Relaxed structures from a DFT study of ZrCl4 adsorbed on bare NiAl(110)

They can include metastable forms and reference structures, such as a clean host or a free molecule. Learned potentials proposed many of the starting structures, and made any amorphous part.

A slab (Al32Cl4Ni32Zr), relaxed in rev-vdW-DF2 with the first 32 atoms held:
69
Lattice="11.5225 0 0 -5.7612 8.1476 0 0 0 27.2187" pbc="T T F"
Al 1.441 0 5.04
Al 4.321 0 5.04
Al 7.202 0 5.04
Al 10.082 0 5.04
Ni 0 2.037 5.04
Ni 2.88 2.037 5.04
Ni 5.761 2.037 5.04
Ni 8.641 2.037 5.04
Al -1.441 4.074 5.04
Al 1.441 4.074 5.04
Al 4.321 4.074 5.04
Al 7.202 4.074 5.04
Ni -2.88 6.111 5.04
Ni 0 6.111 5.04
Ni 2.88 6.111 5.04
Ni 5.761 6.111 5.04
Ni 0 0 7.078
Ni 2.88 0 7.078
Ni 5.761 0 7.078
Ni 8.641 0 7.078
Al -1.441 2.037 7.078
Al 1.441 2.037 7.078
Al 4.321 2.037 7.078
Al 7.202 2.037 7.078
Ni -2.88 4.074 7.078
Ni 0 4.074 7.078
Ni 2.88 4.074 7.078
Ni 5.761 4.074 7.078
Al -4.321 6.111 7.078
Al -1.441 6.111 7.078
Al 1.441 6.111 7.078
Al 4.321 6.111 7.078
Al 7.194 0 9.101
Al 10.076 0 9.094
Ni 0.001 2.02 9.127
Ni 2.865 2.037 9.109
Ni 5.762 2.037 9.068
Ni 8.659 2.037 9.119
Al -1.436 4.074 9.097
Al 1.435 4.073 9.097
Al 4.326 4.072 9.097
Al 7.197 4.072 9.097
Ni -2.897 6.109 9.119
Ni 0 6.109 9.068
Ni 2.897 6.109 9.109
Ni 5.761 6.126 9.127
Al -4.315 8.146 9.094
Al -1.433 8.146 9.101
Ni 0.001 4.069 11.004
Ni 2.881 4.072 11.001
Ni 5.761 4.075 11.003
Ni 8.642 4.072 11.002
Ni -2.87 8.147 10.993
Ni 0 8.146 11.03
Ni 2.87 8.145 10.993
Ni 5.761 8.145 11.057
Al 4.341 2.038 11.227
Al 7.179 2.04 11.226
Al -1.418 6.104 11.226
Al 1.42 6.106 11.227
Al -1.453 2.061 11.362
Al 1.454 2.059 11.364
Al 4.307 6.085 11.364
Al 7.214 6.082 11.361
Zr -5.76 8.146 13.452
Cl 1.681 1.782 13.9
Cl 9.814 1.759 13.89
Cl -4.051 6.386 13.89
Cl 4.082 6.362 13.901

A slab (Al32Cl4Ni32Zr), relaxed in vdW-DF2 with the first 32 atoms held:
69
Lattice="11.7522 0 0 -5.8761 8.3101 0 0 0 27.7614" pbc="T T F"
Al 1.469 0 5.141
Al 4.407 0 5.141
Al 7.346 0 5.141
Al 10.283 0 5.141
Ni 0 2.078 5.141
Ni 2.938 2.078 5.141
Ni 5.876 2.078 5.141
Ni 8.814 2.078 5.141
Al -1.469 4.155 5.141
Al 1.469 4.155 5.141
Al 4.407 4.155 5.141
Al 7.346 4.155 5.141
Ni -2.938 6.233 5.141
Ni 0 6.233 5.141
Ni 2.938 6.233 5.141
Ni 5.876 6.233 5.141
Ni 0 0 7.219
Ni 2.938 0 7.219
Ni 5.876 0 7.219
Ni 8.814 0 7.219
Al -1.469 2.078 7.219
Al 1.469 2.078 7.219
Al 4.407 2.078 7.219
Al 7.346 2.078 7.219
Ni -2.938 4.155 7.219
Ni 0 4.155 7.219
Ni 2.938 4.155 7.219
Ni 5.876 4.155 7.219
Al -4.407 6.233 7.219
Al -1.469 6.233 7.219
Al 1.469 6.233 7.219
Al 4.407 6.233 7.219
Ni 5.871 2.074 9.239
Ni 0.005 6.237 9.239
Al 1.458 0.002 9.308
Al 7.342 0.005 9.3
Ni -0.014 2.062 9.291
Ni 2.931 2.074 9.254
Ni 8.837 2.073 9.288
Al 7.338 4.149 9.287
Al -1.462 4.162 9.287
Al 1.472 4.156 9.288
Al 4.404 4.155 9.288
Ni -2.961 6.238 9.288
Ni 2.945 6.237 9.254
Ni 5.89 6.249 9.291
Al -1.466 8.306 9.3
Al 4.418 8.309 9.307
Ni 8.811 0.006 11.242
Ni 5.867 4.147 11.233
Ni -2.938 4.156 11.22
Ni 0.01 4.165 11.233
Ni -2.935 8.305 11.242
Ni 5.876 0.001 11.272
Ni 2.938 4.156 11.258
Ni 0 0.001 11.396
Al 1.479 2.091 11.453
Al 4.409 2.075 11.48
Al 7.323 2.082 11.454
Al -1.447 6.23 11.454
Al 1.467 6.237 11.48
Al 4.397 6.221 11.453
Al -1.474 2.116 11.67
Al 7.35 6.195 11.67
Zr 0 0.001 13.961
Cl 10.194 2.089 14.118
Cl -4.318 6.223 14.118
Cl 1.761 1.342 14.935
Cl 4.114 6.971 14.936
